Relaxed structures: P63/mmc Mg(0001) on P42/mnm MgF2(101)

6 cells of Mg(0001) on 2 of MgF2(101), with [1-100] along [10-1]; the film is strained by +1.0% and −2.7% in the plane and +0.5% along its normal. The learned potential PET-MAD placed the film on the substrate, for up to three pairs of terminations. DFT then relaxed up to 6 Å on each side of the interface, with the rest of the substrate held and the rest of the film rigid, and the same atoms of each slab alone.

The interface (F64Mg62), relaxed in r2SCAN+rVV10:
126
Lattice="0 5.495 0 -9.1727 0 0 0 0 46.08" pbc="T T F"
F -8.264 2.258 7.131
F -3.678 2.258 7.131
F -7.792 5.004 7.13
F -3.205 5.004 7.13
Mg -9.043 0.723 7.919
Mg -4.457 0.723 7.919
Mg -7.01 3.471 7.918
Mg -2.424 3.471 7.918
F -5.986 1.837 8.584
F -1.399 1.837 8.584
F -5.483 4.585 8.586
F -0.896 4.585 8.586
F -8.271 0.598 9.709
F -3.684 0.598 9.709
F -7.782 3.345 9.709
F -3.196 3.345 9.709
Mg -6.859 1.75 10.419
Mg -2.273 1.75 10.419
Mg -4.607 4.497 10.419
Mg -0.021 4.497 10.419
F -5.982 0.156 11.184
F -1.395 0.156 11.184
F -5.484 2.903 11.184
F -0.897 2.903 11.184
F -7.784 1.682 12.194
F -3.198 1.682 12.194
F -8.268 4.429 12.194
F -3.682 4.429 12.194
Mg -6.88 0.093 12.959
Mg -2.293 0.093 12.959
Mg -4.586 2.84 12.959
Mg 0 2.84 12.959
F -5.491 1.252 13.723
F -0.905 1.252 13.723
F -5.975 3.999 13.723
F -1.388 3.999 13.723
F -7.784 0.015 14.72
F -3.198 0.015 14.72
F -8.268 2.762 14.72
F -3.682 2.762 14.72
Mg -4.586 1.173 15.485
Mg 0 1.173 15.485
Mg -6.88 3.921 15.485
Mg -2.293 3.921 15.485
F -5.975 2.332 16.25
F -1.388 2.332 16.25
F -5.491 5.08 16.25
F -0.905 5.08 16.25
F -8.268 1.095 17.246
F -3.682 1.095 17.246
F -7.784 3.842 17.246
F -3.198 3.842 17.246
Mg -6.88 2.254 18.011
Mg -2.293 2.254 18.011
Mg -4.586 5.001 18.011
Mg 0 5.001 18.011
F -5.975 0.665 18.776
F -1.388 0.665 18.776
F -5.491 3.413 18.776
F -0.905 3.413 18.776
F -7.784 2.175 19.772
F -3.198 2.175 19.772
F -8.268 4.923 19.772
F -3.682 4.923 19.772
Mg -6.88 0.587 20.537
Mg -2.293 0.587 20.537
Mg -4.586 3.334 20.537
Mg 0 3.334 20.537
F -5.496 1.749 21.315
F -0.912 1.752 21.32
F -5.97 4.496 21.315
F -1.382 4.499 21.32
F -7.799 0.502 22.301
F -3.204 0.509 22.31
F -3.667 3.249 22.301
F -8.263 3.256 22.31
Mg -9.171 1.671 23.086
Mg -4.583 1.675 23.08
Mg -6.884 4.422 23.08
Mg -2.296 4.418 23.086
F -5.51 0.103 23.852
F -0.929 0.101 23.878
F -5.958 2.85 23.852
F -1.366 2.848 23.878
F -8.216 1.565 24.825
F -3.252 4.312 24.825
F -3.651 1.565 24.867
F -7.817 4.313 24.867
Mg -6.863 2.746 25.621
Mg -2.288 2.729 25.634
Mg -4.605 5.493 25.622
Mg -0.007 5.476 25.635
F -6.009 1.173 26.366
F -1.121 1.366 26.444
F -5.46 3.921 26.366
F -1.176 4.113 26.445
Mg -6.548 1.175 28.379
Mg -4.928 3.923 28.38
Mg -0.386 1.359 28.452
Mg -1.917 4.107 28.452
Mg -3.456 1.265 28.686
Mg -8.019 4.012 28.686
Mg -5.007 0.237 31.04
Mg -6.47 2.985 31.041
Mg -8.036 0.309 31.111
Mg -1.897 0.281 31.063
Mg -0.407 3.028 31.062
Mg -3.441 3.056 31.112
Mg -6.503 1.249 33.626
Mg -3.446 1.249 33.626
Mg -0.388 1.249 33.626
Mg -8.032 3.996 33.626
Mg -4.974 3.996 33.626
Mg -1.917 3.996 33.626
Mg -8.031 0.288 36.232
Mg -4.973 0.288 36.232
Mg -1.915 0.288 36.232
Mg -6.502 3.035 36.232
Mg -3.444 3.035 36.232
Mg -0.387 3.035 36.232
Mg -6.502 1.249 38.858
Mg -3.444 1.249 38.858
Mg -0.387 1.249 38.858
Mg -8.031 3.996 38.858
Mg -4.973 3.996 38.858
Mg -1.916 3.996 38.858

The strained slab of P63/mmc Mg(0001) alone (Mg30), relaxed in r2SCAN+rVV10:
30
Lattice="0 5.495 0 -9.1727 0 0 0 0 24" pbc="T T F"
Mg -6.515 1.234 6.774
Mg -3.456 1.234 6.773
Mg -0.399 1.233 6.771
Mg -8.043 3.98 6.771
Mg -4.987 3.981 6.772
Mg -1.928 3.982 6.772
Mg -8.043 0.263 9.397
Mg -4.985 0.262 9.398
Mg -1.928 0.262 9.399
Mg -6.514 3.012 9.4
Mg -3.457 3.009 9.398
Mg -0.399 3.011 9.397
Mg -6.512 1.235 11.996
Mg -3.455 1.235 11.996
Mg -0.397 1.235 11.996
Mg -8.041 3.982 11.996
Mg -4.984 3.982 11.996
Mg -1.926 3.982 11.996
Mg -8.04 0.274 14.602
Mg -4.982 0.274 14.602
Mg -1.925 0.274 14.602
Mg -6.511 3.022 14.602
Mg -3.454 3.022 14.602
Mg -0.396 3.022 14.602
Mg -6.511 1.235 17.229
Mg -3.454 1.235 17.229
Mg -0.396 1.235 17.229
Mg -8.04 3.983 17.229
Mg -4.982 3.983 17.229
Mg -1.925 3.983 17.229
